Relaxed structures from a DFT study of B at the Σ3 (111)[1-10] symmetric tilt grain boundary in bcc Mo

They can include metastable forms and reference structures, such as a clean host or a free molecule. Learned potentials proposed many of the starting structures, and made any amorphous part.

A periodic cell (BMo120), relaxed in r2SCAN with the first 20 atoms held:
121
Lattice="8.9117 0 0 4.4559 7.7178 0 0 0 27.8113" pbc="T T T"
Mo 3.343 1.931 0.007
Mo 7.799 1.931 0.007
Mo 5.571 5.79 0.007
Mo 10.027 5.79 0.007
Mo 1.059 0.777 1.217
Mo 5.514 0.777 1.217
Mo 3.287 4.636 1.217
Mo 7.742 4.636 1.217
Mo 5.517 3.34 1.918
Mo 9.973 3.34 1.918
Mo 7.745 7.199 1.918
Mo 12.201 7.199 1.918
Mo 5.622 3.091 25.906
Mo 10.078 3.091 25.906
Mo 7.85 6.95 25.906
Mo 12.306 6.95 25.906
Mo 1.17 0.511 26.603
Mo 5.626 0.511 26.603
Mo 3.398 4.37 26.603
Mo 7.854 4.37 26.603
Mo 3.287 2.059 2.85
Mo 7.742 2.059 2.85
Mo 5.515 5.918 2.85
Mo 9.97 5.917 2.849
Mo 1.065 0.763 3.781
Mo 5.52 0.762 3.782
Mo 3.292 4.62 3.782
Mo 7.748 4.62 3.782
Mo 5.518 3.338 4.667
Mo 9.974 3.339 4.664
Mo 7.748 7.197 4.665
Mo 12.2 7.197 4.664
Mo 3.292 2.046 5.568
Mo 7.746 2.046 5.568
Mo 5.519 5.904 5.566
Mo 9.975 5.905 5.566
Mo 1.064 0.756 6.481
Mo 5.522 0.757 6.487
Mo 3.293 4.616 6.486
Mo 7.749 4.615 6.486
Mo 5.523 3.327 7.395
Mo 9.978 3.332 7.389
Mo 7.754 7.183 7.391
Mo 12.202 7.182 7.389
Mo 3.297 2.039 8.303
Mo 7.751 2.04 8.304
Mo 5.525 5.895 8.302
Mo 9.978 5.897 8.31
Mo 1.068 0.75 9.164
Mo 5.526 0.746 9.218
Mo 3.294 4.606 9.215
Mo 7.755 4.604 9.214
Mo 5.525 3.306 10.104
Mo 9.988 3.322 10.091
Mo 7.766 7.171 10.095
Mo 12.202 7.166 10.088
Mo 3.314 2.033 11.024
Mo 7.74 2.035 11.028
Mo 5.531 5.861 11.006
Mo 9.982 5.888 11.058
Mo 1.076 0.733 11.817
Mo 5.533 0.735 11.998
Mo 3.308 4.584 11.976
Mo 7.759 4.583 11.972
Mo 5.528 3.304 12.688
Mo 9.998 3.31 12.688
Mo 12.221 7.146 12.672
Mo 7.756 7.162 12.685
B 0.732 0.427 13.913
Mo 3.292 1.901 13.916
Mo 7.849 1.919 13.938
Mo 5.588 5.841 13.885
Mo 10.026 5.787 13.912
Mo 5.606 3.121 15.134
Mo 10.063 3.12 15.138
Mo 7.849 6.991 15.136
Mo 12.286 7.001 15.146
Mo 5.607 0.561 15.848
Mo 3.384 4.414 15.824
Mo 7.831 4.415 15.849
Mo 1.156 0.553 16.01
Mo 3.397 1.842 16.802
Mo 7.82 1.848 16.817
Mo 5.612 5.674 16.793
Mo 10.071 5.689 16.763
Mo 5.606 3.119 17.719
Mo 10.073 3.128 17.728
Mo 7.852 6.976 17.733
Mo 12.287 6.972 17.734
Mo 5.615 0.536 18.609
Mo 3.388 4.401 18.605
Mo 7.843 4.402 18.608
Mo 1.161 0.536 18.661
Mo 3.39 1.825 19.52
Mo 7.843 1.827 19.521
Mo 5.618 5.681 19.518
Mo 10.072 5.681 19.512
Mo 5.618 3.105 20.428
Mo 10.073 3.111 20.432
Mo 7.85 6.961 20.433
Mo 12.296 6.962 20.433
Mo 1.163 0.527 21.342
Mo 5.62 0.528 21.336
Mo 3.392 4.388 21.335
Mo 7.847 4.387 21.336
Mo 3.394 1.808 22.255
Mo 7.848 1.808 22.255
Mo 5.621 5.665 22.254
Mo 10.077 5.666 22.256
Mo 5.622 3.091 23.156
Mo 10.079 3.093 23.158
Mo 12.305 6.95 23.159
Mo 7.851 6.95 23.159
Mo 1.165 0.524 24.041
Mo 5.621 0.524 24.04
Mo 3.393 4.383 24.041
Mo 7.849 4.383 24.04
Mo 3.397 1.798 24.973
Mo 7.853 1.798 24.973
Mo 5.625 5.656 24.973
Mo 10.081 5.656 24.974

A periodic cell (BMo120), relaxed in r2SCAN with the first 20 atoms held:
121
Lattice="8.9117 0 0 4.4559 7.7178 0 0 0 27.8113" pbc="T T T"
Mo 3.343 1.931 0.007
Mo 7.799 1.931 0.007
Mo 5.571 5.79 0.007
Mo 10.027 5.79 0.007
Mo 1.059 0.777 1.217
Mo 5.514 0.777 1.217
Mo 3.287 4.636 1.217
Mo 7.742 4.636 1.217
Mo 5.517 3.34 1.918
Mo 9.973 3.34 1.918
Mo 7.745 7.199 1.918
Mo 12.201 7.199 1.918
Mo 5.622 3.091 25.906
Mo 10.078 3.091 25.906
Mo 7.85 6.95 25.906
Mo 12.306 6.95 25.906
Mo 1.17 0.511 26.603
Mo 5.626 0.511 26.603
Mo 3.398 4.37 26.603
Mo 7.854 4.37 26.603
Mo 3.288 2.059 2.85
Mo 7.743 2.059 2.849
Mo 5.515 5.918 2.849
Mo 9.971 5.917 2.849
Mo 1.065 0.762 3.782
Mo 5.521 0.762 3.782
Mo 3.293 4.62 3.783
Mo 7.749 4.62 3.782
Mo 5.52 3.337 4.667
Mo 9.974 3.339 4.664
Mo 7.749 7.196 4.664
Mo 12.201 7.197 4.664
Mo 3.293 2.046 5.568
Mo 7.747 2.046 5.568
Mo 5.52 5.903 5.566
Mo 9.976 5.905 5.566
Mo 1.067 0.756 6.481
Mo 5.521 0.756 6.487
Mo 3.294 4.615 6.485
Mo 7.75 4.616 6.486
Mo 5.524 3.327 7.394
Mo 9.98 3.332 7.39
Mo 7.756 7.183 7.388
Mo 12.204 7.183 7.391
Mo 3.297 2.041 8.304
Mo 7.753 2.039 8.303
Mo 5.523 5.895 8.303
Mo 9.983 5.896 8.309
Mo 1.069 0.749 9.169
Mo 5.526 0.747 9.216
Mo 3.297 4.604 9.213
Mo 7.756 4.605 9.214
Mo 5.533 3.307 10.103
Mo 9.979 3.32 10.093
Mo 7.766 7.165 10.083
Mo 12.204 7.172 10.095
Mo 3.317 2.035 11.024
Mo 7.744 2.033 11.03
Mo 5.527 5.864 11.009
Mo 9.99 5.884 11.05
Mo 1.078 0.729 11.832
Mo 5.537 0.738 11.992
Mo 3.308 4.584 11.966
Mo 7.756 4.58 11.981
Mo 5.53 3.306 12.687
Mo 9.983 3.313 12.689
Mo 7.775 7.144 12.652
Mo 12.21 7.158 12.687
B 1.515 0.419 13.922
Mo 3.29 1.921 13.927
Mo 7.842 1.901 13.928
Mo 5.546 5.847 13.892
Mo 10.023 5.788 13.906
Mo 5.61 3.121 15.133
Mo 10.055 3.118 15.138
Mo 7.825 7.002 15.131
Mo 12.279 6.996 15.139
Mo 5.601 0.56 15.843
Mo 3.381 4.415 15.845
Mo 7.829 4.417 15.827
Mo 1.143 0.555 16.02
Mo 3.4 1.848 16.811
Mo 7.821 1.843 16.808
Mo 5.607 5.673 16.796
Mo 10.059 5.692 16.758
Mo 5.613 3.12 17.718
Mo 10.059 3.131 17.729
Mo 7.845 6.973 17.731
Mo 12.279 6.977 17.733
Mo 5.61 0.536 18.608
Mo 3.383 4.402 18.608
Mo 7.84 4.403 18.605
Mo 1.156 0.537 18.664
Mo 3.387 1.827 19.52
Mo 7.839 1.827 19.521
Mo 5.613 5.681 19.518
Mo 10.07 5.682 19.512
Mo 5.614 3.106 20.427
Mo 10.072 3.111 20.432
Mo 7.848 6.962 20.433
Mo 12.294 6.962 20.433
Mo 1.162 0.528 21.341
Mo 5.616 0.528 21.335
Mo 3.389 4.388 21.335
Mo 7.844 4.389 21.335
Mo 3.392 1.809 22.255
Mo 7.846 1.809 22.255
Mo 5.619 5.666 22.254
Mo 10.075 5.667 22.255
Mo 5.622 3.092 23.156
Mo 10.077 3.094 23.158
Mo 7.85 6.95 23.159
Mo 12.304 6.95 23.158
Mo 1.164 0.524 24.041
Mo 5.621 0.524 24.04
Mo 3.393 4.383 24.04
Mo 7.848 4.383 24.04
Mo 3.397 1.798 24.973
Mo 7.852 1.798 24.973
Mo 5.625 5.656 24.973
Mo 10.081 5.656 24.974

A periodic cell (BMo120), relaxed in r2SCAN with the first 20 atoms held:
121
Lattice="8.9117 0 0 4.4559 7.7178 0 0 0 27.8113" pbc="T T T"
Mo 3.343 1.931 0.007
Mo 7.799 1.931 0.007
Mo 5.571 5.79 0.007
Mo 10.027 5.79 0.007
Mo 1.059 0.777 1.217
Mo 5.514 0.777 1.217
Mo 3.287 4.636 1.217
Mo 7.742 4.636 1.217
Mo 5.517 3.34 1.918
Mo 9.973 3.34 1.918
Mo 7.745 7.199 1.918
Mo 12.201 7.199 1.918
Mo 5.622 3.091 25.906
Mo 10.078 3.091 25.906
Mo 7.85 6.95 25.906
Mo 12.306 6.95 25.906
Mo 1.17 0.511 26.603
Mo 5.626 0.511 26.603
Mo 3.398 4.37 26.603
Mo 7.854 4.37 26.603
Mo 7.742 2.059 2.85
Mo 5.515 5.917 2.849
Mo 9.971 5.917 2.849
Mo 3.288 2.059 2.85
Mo 1.064 0.761 3.781
Mo 5.52 0.761 3.783
Mo 3.292 4.62 3.782
Mo 7.748 4.62 3.782
Mo 5.518 3.337 4.667
Mo 9.974 3.338 4.664
Mo 7.747 7.195 4.665
Mo 12.201 7.195 4.664
Mo 3.292 2.044 5.567
Mo 7.746 2.044 5.567
Mo 5.519 5.902 5.567
Mo 9.975 5.903 5.566
Mo 1.065 0.755 6.481
Mo 5.521 0.754 6.487
Mo 3.292 4.613 6.487
Mo 7.75 4.613 6.487
Mo 5.523 3.324 7.395
Mo 9.979 3.33 7.389
Mo 7.755 7.181 7.391
Mo 12.202 7.181 7.39
Mo 3.298 2.036 8.303
Mo 7.75 2.036 8.304
Mo 5.524 5.893 8.302
Mo 9.979 5.896 8.311
Mo 1.068 0.746 9.161
Mo 5.526 0.741 9.216
Mo 3.293 4.602 9.216
Mo 7.757 4.601 9.217
Mo 5.53 3.311 10.105
Mo 9.983 3.319 10.091
Mo 7.762 7.157 10.093
Mo 12.204 7.158 10.091
Mo 3.321 2.033 11.017
Mo 7.738 2.032 11.026
Mo 5.528 5.863 11.015
Mo 9.981 5.879 11.064
Mo 1.073 0.722 11.806
Mo 5.533 0.729 11.979
Mo 3.305 4.58 11.98
Mo 7.76 4.58 11.991
Mo 5.531 3.306 12.688
Mo 9.995 3.288 12.692
Mo 12.219 7.145 12.683
Mo 7.75 7.153 12.683
B 1.118 1.143 13.899
Mo 3.306 1.884 13.907
Mo 7.838 1.878 13.926
Mo 5.567 5.835 13.894
Mo 10.024 5.787 13.922
Mo 5.608 3.119 15.135
Mo 7.843 6.974 15.133
Mo 12.284 6.978 15.134
Mo 10.057 3.16 15.176
Mo 3.391 4.413 15.835
Mo 7.823 4.414 15.842
Mo 5.607 0.56 15.858
Mo 1.152 0.559 15.982
Mo 3.398 1.842 16.801
Mo 7.822 1.842 16.81
Mo 5.61 5.678 16.79
Mo 10.068 5.7 16.778
Mo 5.611 3.125 17.721
Mo 10.067 3.131 17.742
Mo 7.843 6.97 17.729
Mo 12.293 6.971 17.728
Mo 1.16 0.537 18.65
Mo 5.614 0.54 18.61
Mo 3.387 4.399 18.607
Mo 7.842 4.401 18.608
Mo 3.39 1.824 19.519
Mo 7.842 1.824 19.52
Mo 5.616 5.684 19.518
Mo 10.072 5.687 19.514
Mo 5.617 3.106 20.428
Mo 10.073 3.111 20.434
Mo 7.849 6.963 20.431
Mo 12.297 6.963 20.431
Mo 1.163 0.53 21.341
Mo 5.619 0.529 21.337
Mo 3.391 4.387 21.335
Mo 7.847 4.387 21.336
Mo 3.394 1.809 22.254
Mo 7.848 1.808 22.255
Mo 5.621 5.666 22.254
Mo 10.077 5.668 22.256
Mo 5.622 3.093 23.156
Mo 10.078 3.094 23.159
Mo 7.851 6.95 23.159
Mo 12.306 6.949 23.158
Mo 1.165 0.524 24.041
Mo 5.621 0.525 24.04
Mo 3.394 4.383 24.04
Mo 7.849 4.383 24.04
Mo 3.398 1.798 24.973
Mo 7.853 1.798 24.972
Mo 5.625 5.657 24.973
Mo 10.081 5.657 24.974

A periodic cell (BMo120), relaxed in r2SCAN with the first 20 atoms held:
121
Lattice="8.9117 0 0 4.4559 7.7178 0 0 0 27.8113" pbc="T T T"
Mo 3.343 1.931 0.007
Mo 7.799 1.931 0.007
Mo 5.571 5.79 0.007
Mo 10.027 5.79 0.007
Mo 1.059 0.777 1.217
Mo 5.514 0.777 1.217
Mo 3.287 4.636 1.217
Mo 7.742 4.636 1.217
Mo 5.517 3.34 1.918
Mo 9.973 3.34 1.918
Mo 7.745 7.199 1.918
Mo 12.201 7.199 1.918
Mo 5.622 3.091 25.906
Mo 10.078 3.091 25.906
Mo 7.85 6.95 25.906
Mo 12.306 6.95 25.906
Mo 1.17 0.511 26.603
Mo 5.626 0.511 26.603
Mo 3.398 4.37 26.603
Mo 7.854 4.37 26.603
Mo 3.286 2.057 2.851
Mo 7.742 2.058 2.851
Mo 5.515 5.917 2.85
Mo 9.969 5.916 2.851
Mo 1.063 0.759 3.784
Mo 5.519 0.759 3.784
Mo 3.292 4.618 3.78
Mo 7.747 4.618 3.784
Mo 5.517 3.334 4.666
Mo 9.973 3.334 4.666
Mo 7.745 7.192 4.666
Mo 12.201 7.192 4.665
Mo 3.29 2.041 5.569
Mo 7.745 2.04 5.568
Mo 5.517 5.899 5.569
Mo 9.974 5.899 5.569
Mo 1.063 0.75 6.485
Mo 5.521 0.749 6.485
Mo 3.29 4.61 6.487
Mo 7.748 4.608 6.486
Mo 5.526 3.317 7.391
Mo 9.972 3.317 7.39
Mo 7.748 7.178 7.39
Mo 12.204 7.182 7.391
Mo 3.295 2.026 8.303
Mo 7.749 2.028 8.308
Mo 5.523 5.888 8.303
Mo 9.976 5.889 8.304
Mo 1.064 0.738 9.214
Mo 5.524 0.738 9.213
Mo 3.297 4.595 9.189
Mo 7.75 4.594 9.213
Mo 5.525 3.302 10.109
Mo 9.983 3.302 10.1
Mo 7.751 7.161 10.09
Mo 12.21 7.155 10.102
Mo 3.301 2.018 11.016
Mo 7.752 2.012 11.04
Mo 5.524 5.868 11.02
Mo 9.979 5.873 11.019
Mo 1.059 0.725 11.94
Mo 5.537 0.722 11.945
Mo 3.3 4.571 11.904
Mo 7.756 4.568 11.947
Mo 5.547 3.279 12.729
Mo 9.978 3.296 12.7
Mo 12.205 7.139 12.71
Mo 7.755 7.154 12.662
Mo 3.313 1.907 13.824
Mo 5.579 5.836 13.836
Mo 7.79 1.939 13.919
Mo 9.976 5.824 13.882
Mo 3.319 4.51 14.585
Mo 7.805 7.017 15.134
Mo 5.604 3.149 15.221
Mo 9.976 3.126 15.161
Mo 12.266 7.121 15.17
Mo 5.571 0.58 15.844
Mo 7.815 4.456 15.84
Mo 1.157 0.577 15.853
B 3.94 4.097 16.608
Mo 10.085 5.701 16.747
Mo 3.372 1.913 16.758
Mo 7.833 1.861 16.793
Mo 5.541 5.687 16.752
Mo 10.057 3.152 17.715
Mo 7.845 6.99 17.712
Mo 12.274 6.99 17.712
Mo 5.662 3.102 17.799
Mo 1.166 0.548 18.594
Mo 5.602 0.541 18.604
Mo 7.846 4.431 18.601
Mo 3.388 4.409 18.691
Mo 3.384 1.819 19.509
Mo 7.861 1.826 19.505
Mo 5.627 5.706 19.508
Mo 10.066 5.699 19.505
Mo 10.064 3.111 20.429
Mo 7.844 6.975 20.422
Mo 12.3 6.983 20.43
Mo 5.631 3.107 20.451
Mo 1.167 0.535 21.333
Mo 5.619 0.537 21.331
Mo 3.394 4.394 21.348
Mo 7.847 4.397 21.331
Mo 10.077 5.673 22.247
Mo 3.392 1.814 22.252
Mo 7.853 1.814 22.253
Mo 5.621 5.676 22.252
Mo 10.079 3.097 23.15
Mo 7.853 6.955 23.149
Mo 12.307 6.957 23.149
Mo 5.623 3.097 23.154
Mo 1.165 0.529 24.039
Mo 5.622 0.527 24.038
Mo 3.394 4.387 24.045
Mo 7.849 4.388 24.038
Mo 3.397 1.799 24.969
Mo 7.854 1.8 24.969
Mo 5.625 5.66 24.969
Mo 10.082 5.659 24.97

A periodic cell (Mo120), relaxed in r2SCAN with the first 20 atoms held:
120
Lattice="8.9117 0 0 4.4559 7.7178 0 0 0 27.8113" pbc="T T T"
Mo 3.343 1.931 0.007
Mo 7.799 1.931 0.007
Mo 5.571 5.79 0.007
Mo 10.027 5.79 0.007
Mo 1.059 0.777 1.217
Mo 5.514 0.777 1.217
Mo 3.287 4.636 1.217
Mo 7.742 4.636 1.217
Mo 5.517 3.34 1.918
Mo 9.973 3.34 1.918
Mo 7.745 7.199 1.918
Mo 12.201 7.199 1.918
Mo 5.622 3.091 25.906
Mo 10.078 3.091 25.906
Mo 7.85 6.95 25.906
Mo 12.306 6.95 25.906
Mo 1.17 0.511 26.603
Mo 5.626 0.511 26.603
Mo 3.398 4.37 26.603
Mo 7.854 4.37 26.603
Mo 3.287 2.056 2.856
Mo 7.744 2.056 2.856
Mo 5.516 5.916 2.856
Mo 9.97 5.916 2.855
Mo 1.065 0.758 3.79
Mo 5.521 0.758 3.79
Mo 3.293 4.617 3.786
Mo 7.749 4.617 3.789
Mo 5.52 3.333 4.674
Mo 9.975 3.333 4.674
Mo 7.748 7.191 4.675
Mo 12.203 7.191 4.674
Mo 3.293 2.04 5.579
Mo 7.749 2.038 5.58
Mo 5.52 5.897 5.58
Mo 9.977 5.897 5.58
Mo 1.067 0.748 6.498
Mo 5.524 0.748 6.498
Mo 3.295 4.607 6.5
Mo 7.751 4.606 6.498
Mo 5.529 3.315 7.407
Mo 9.978 3.315 7.408
Mo 7.753 7.176 7.405
Mo 12.209 7.179 7.409
Mo 3.298 2.025 8.319
Mo 7.755 2.025 8.325
Mo 5.526 5.886 8.32
Mo 9.983 5.886 8.32
Mo 1.071 0.734 9.234
Mo 5.529 0.734 9.233
Mo 3.3 4.593 9.212
Mo 7.756 4.592 9.233
Mo 5.53 3.3 10.121
Mo 9.99 3.301 10.124
Mo 7.759 7.157 10.105
Mo 12.214 7.151 10.127
Mo 3.304 2.011 11.044
Mo 5.532 5.869 11.046
Mo 9.987 5.869 11.048
Mo 7.762 2.006 11.064
Mo 1.071 0.719 11.97
Mo 5.543 0.719 11.97
Mo 3.312 4.561 11.965
Mo 7.764 4.564 11.968
Mo 5.541 3.285 12.721
Mo 9.994 3.29 12.731
Mo 12.219 7.127 12.741
Mo 7.759 7.151 12.67
Mo 3.337 1.942 13.903
Mo 7.792 1.936 13.909
Mo 5.564 5.797 13.905
Mo 10.017 5.8 13.908
Mo 3.345 4.488 14.75
Mo 7.823 7.013 15.116
Mo 5.647 3.126 15.178
Mo 9.987 3.12 15.187
Mo 12.278 7.11 15.198
Mo 1.156 0.575 15.863
Mo 5.584 0.578 15.858
Mo 7.823 4.449 15.853
Mo 3.372 1.866 16.757
Mo 7.827 1.865 16.801
Mo 5.594 5.715 16.759
Mo 10.061 5.716 16.759
Mo 5.581 3.153 17.718
Mo 10.085 3.155 17.719
Mo 7.833 6.997 17.71
Mo 12.287 6.962 17.717
Mo 1.155 0.556 18.598
Mo 5.603 0.557 18.598
Mo 3.38 4.414 18.595
Mo 7.834 4.423 18.597
Mo 3.381 1.832 19.495
Mo 7.838 1.839 19.492
Mo 5.616 5.703 19.495
Mo 10.059 5.703 19.495
Mo 5.616 3.117 20.419
Mo 10.064 3.118 20.419
Mo 7.839 6.979 20.411
Mo 12.295 6.982 20.42
Mo 1.157 0.541 21.324
Mo 5.616 0.541 21.324
Mo 3.387 4.399 21.305
Mo 7.842 4.397 21.323
Mo 3.389 1.819 22.238
Mo 7.845 1.819 22.242
Mo 5.617 5.677 22.238
Mo 10.072 5.677 22.237
Mo 5.615 3.102 23.142
Mo 10.079 3.102 23.141
Mo 7.847 6.958 23.142
Mo 12.303 6.954 23.142
Mo 1.163 0.531 24.035
Mo 5.619 0.53 24.034
Mo 3.391 4.389 24.038
Mo 7.847 4.389 24.034
Mo 3.396 1.8 24.965
Mo 7.852 1.8 24.959
Mo 5.625 5.66 24.965
Mo 10.079 5.66 24.965

A periodic cell (BMo120), relaxed in r2SCAN with the first 20 atoms held:
121
Lattice="8.9117 0 0 4.4559 7.7178 0 0 0 27.8113" pbc="T T T"
Mo 3.343 1.931 0.007
Mo 7.799 1.931 0.007
Mo 5.571 5.79 0.007
Mo 10.027 5.79 0.007
Mo 1.059 0.777 1.217
Mo 5.514 0.777 1.217
Mo 3.287 4.636 1.217
Mo 7.742 4.636 1.217
Mo 5.517 3.34 1.918
Mo 9.973 3.34 1.918
Mo 7.745 7.199 1.918
Mo 12.201 7.199 1.918
Mo 5.622 3.091 25.906
Mo 10.078 3.091 25.906
Mo 7.85 6.95 25.906
Mo 12.306 6.95 25.906
Mo 1.17 0.511 26.603
Mo 5.626 0.511 26.603
Mo 3.398 4.37 26.603
Mo 7.854 4.37 26.603
Mo 3.287 2.057 2.853
Mo 7.742 2.055 2.852
Mo 5.514 5.915 2.854
Mo 9.971 5.914 2.853
Mo 1.064 0.757 3.784
Mo 5.519 0.755 3.777
Mo 3.292 4.616 3.784
Mo 7.748 4.615 3.784
Mo 5.518 3.332 4.672
Mo 9.972 3.33 4.673
Mo 7.745 7.189 4.669
Mo 12.202 7.19 4.673
Mo 3.291 2.04 5.57
Mo 7.746 2.037 5.574
Mo 5.515 5.893 5.568
Mo 9.976 5.894 5.57
Mo 1.065 0.745 6.49
Mo 5.518 0.746 6.473
Mo 3.29 4.602 6.489
Mo 7.75 4.602 6.491
Mo 5.524 3.322 7.394
Mo 9.979 3.313 7.4
Mo 7.737 7.164 7.37
Mo 12.215 7.167 7.393
Mo 3.284 2.034 8.312
Mo 7.759 2.025 8.318
Mo 5.508 5.872 8.318
Mo 9.985 5.863 8.313
Mo 5.524 0.728 9.127
Mo 1.064 0.744 9.221
Mo 3.289 4.582 9.231
Mo 7.768 4.573 9.223
Mo 7.71 7.128 10.019
Mo 5.547 3.294 10.107
Mo 9.98 3.291 10.11
Mo 12.22 7.167 10.11
Mo 5.542 5.856 11.034
Mo 3.361 1.976 11.065
Mo 7.731 1.984 11.08
Mo 10.001 5.93 11.074
B 4.991 0.407 11.21
Mo 1.098 0.733 11.974
Mo 3.311 4.553 11.973
Mo 7.789 4.563 11.982
Mo 7.759 7.126 12.583
Mo 5.557 3.341 12.672
Mo 10.012 3.291 12.687
Mo 12.32 7.09 12.654
Mo 5.594 0.667 13.254
Mo 5.577 5.786 13.905
Mo 7.842 1.947 13.951
Mo 3.326 1.96 14.001
Mo 10.053 5.748 13.978
Mo 5.615 3.171 15.138
Mo 7.825 7.01 15.073
Mo 12.289 7.024 15.117
Mo 10.065 3.147 15.16
Mo 1.152 0.571 15.879
Mo 5.608 0.588 15.925
Mo 3.39 4.449 15.885
Mo 7.831 4.446 15.876
Mo 3.385 1.855 16.808
Mo 7.84 1.862 16.809
Mo 5.614 5.725 16.784
Mo 10.062 5.722 16.8
Mo 5.61 3.143 17.728
Mo 10.07 3.144 17.733
Mo 7.841 7.003 17.711
Mo 12.292 7.002 17.723
Mo 1.159 0.559 18.61
Mo 5.612 0.559 18.635
Mo 3.387 4.423 18.61
Mo 7.842 4.423 18.611
Mo 3.385 1.844 19.522
Mo 7.845 1.845 19.521
Mo 5.616 5.704 19.516
Mo 10.069 5.7 19.519
Mo 5.617 3.128 20.434
Mo 10.073 3.122 20.433
Mo 7.84 6.979 20.431
Mo 12.305 6.979 20.432
Mo 1.161 0.542 21.338
Mo 5.62 0.543 21.335
Mo 3.391 4.402 21.338
Mo 7.845 4.402 21.338
Mo 3.393 1.819 22.253
Mo 7.848 1.819 22.254
Mo 5.621 5.679 22.254
Mo 10.076 5.679 22.254
Mo 5.622 3.1 23.158
Mo 10.078 3.1 23.157
Mo 7.85 6.96 23.158
Mo 12.305 6.96 23.158
Mo 1.165 0.531 24.039
Mo 5.62 0.531 24.043
Mo 3.393 4.389 24.038
Mo 7.849 4.39 24.039
Mo 3.396 1.802 24.972
Mo 7.854 1.802 24.971
Mo 5.625 5.66 24.972
Mo 10.081 5.66 24.972

A periodic cell (BMo120), relaxed in r2SCAN with the first 20 atoms held:
121
Lattice="8.9117 0 0 4.4559 7.7178 0 0 0 27.8113" pbc="T T T"
Mo 3.343 1.931 0.007
Mo 7.799 1.931 0.007
Mo 5.571 5.79 0.007
Mo 10.027 5.79 0.007
Mo 1.059 0.777 1.217
Mo 5.514 0.777 1.217
Mo 3.287 4.636 1.217
Mo 7.742 4.636 1.217
Mo 5.517 3.34 1.918
Mo 9.973 3.34 1.918
Mo 7.745 7.199 1.918
Mo 12.201 7.199 1.918
Mo 5.622 3.091 25.906
Mo 10.078 3.091 25.906
Mo 7.85 6.95 25.906
Mo 12.306 6.95 25.906
Mo 1.17 0.511 26.603
Mo 5.626 0.511 26.603
Mo 3.398 4.37 26.603
Mo 7.854 4.37 26.603
Mo 3.287 2.057 2.854
Mo 7.745 2.057 2.854
Mo 5.516 5.917 2.853
Mo 9.972 5.916 2.852
Mo 1.066 0.759 3.784
Mo 5.522 0.761 3.778
Mo 3.294 4.62 3.784
Mo 7.75 4.62 3.784
Mo 5.521 3.336 4.668
Mo 9.977 3.336 4.674
Mo 7.749 7.194 4.673
Mo 12.205 7.194 4.673
Mo 3.292 2.041 5.569
Mo 7.752 2.041 5.569
Mo 5.523 5.904 5.569
Mo 9.978 5.901 5.574
Mo 1.069 0.752 6.489
Mo 5.525 0.753 6.474
Mo 3.297 4.609 6.491
Mo 7.753 4.609 6.491
Mo 5.527 3.334 7.372
Mo 9.983 3.318 7.4
Mo 7.748 7.172 7.393
Mo 12.219 7.172 7.393
Mo 3.284 2.032 8.313
Mo 7.775 2.032 8.314
Mo 5.53 5.906 8.319
Mo 9.986 5.878 8.317
Mo 5.531 0.739 9.129
Mo 1.075 0.742 9.23
Mo 3.287 4.589 9.22
Mo 7.776 4.588 9.221
Mo 5.533 3.355 10.025
Mo 9.991 3.307 10.11
Mo 7.775 7.142 10.109
Mo 12.205 7.143 10.11
Mo 5.54 5.856 11.033
Mo 3.359 1.968 11.066
Mo 7.713 1.964 11.07
Mo 9.993 5.89 11.075
B 5.535 1.357 11.215
Mo 1.089 0.715 11.969
Mo 3.303 4.537 11.978
Mo 7.778 4.541 11.98
Mo 5.544 3.276 12.604
Mo 9.996 3.256 12.688
Mo 7.703 7.073 12.661
Mo 12.308 7.067 12.653
Mo 5.566 0.618 13.241
Mo 10.027 5.724 13.941
Mo 5.57 5.772 13.908
Mo 3.303 1.913 13.999
Mo 7.841 1.912 13.99
Mo 5.597 3.156 15.096
Mo 7.828 6.986 15.121
Mo 12.271 6.99 15.114
Mo 10.055 3.127 15.16
Mo 1.141 0.543 15.885
Mo 5.595 0.562 15.918
Mo 3.375 4.424 15.879
Mo 7.82 4.423 15.878
Mo 3.379 1.84 16.807
Mo 7.824 1.841 16.805
Mo 5.6 5.698 16.784
Mo 10.057 5.697 16.804
Mo 5.603 3.123 17.715
Mo 10.058 3.121 17.733
Mo 7.832 6.986 17.723
Mo 12.283 6.986 17.722
Mo 1.15 0.542 18.609
Mo 5.606 0.547 18.635
Mo 3.379 4.404 18.61
Mo 7.833 4.404 18.611
Mo 3.38 1.831 19.521
Mo 7.837 1.832 19.52
Mo 5.608 5.687 19.515
Mo 10.064 5.685 19.518
Mo 5.611 3.115 20.433
Mo 10.067 3.108 20.433
Mo 7.835 6.965 20.432
Mo 12.298 6.966 20.432
Mo 1.157 0.53 21.337
Mo 5.614 0.53 21.335
Mo 3.386 4.392 21.338
Mo 7.84 4.392 21.338
Mo 3.389 1.81 22.253
Mo 7.844 1.81 22.253
Mo 5.616 5.67 22.254
Mo 10.072 5.67 22.254
Mo 5.619 3.093 23.157
Mo 10.075 3.094 23.157
Mo 7.847 6.953 23.158
Mo 12.302 6.954 23.158
Mo 1.163 0.526 24.039
Mo 5.618 0.526 24.043
Mo 3.391 4.384 24.039
Mo 7.846 4.384 24.039
Mo 3.395 1.799 24.972
Mo 7.853 1.799 24.972
Mo 5.623 5.657 24.971
Mo 10.079 5.657 24.972
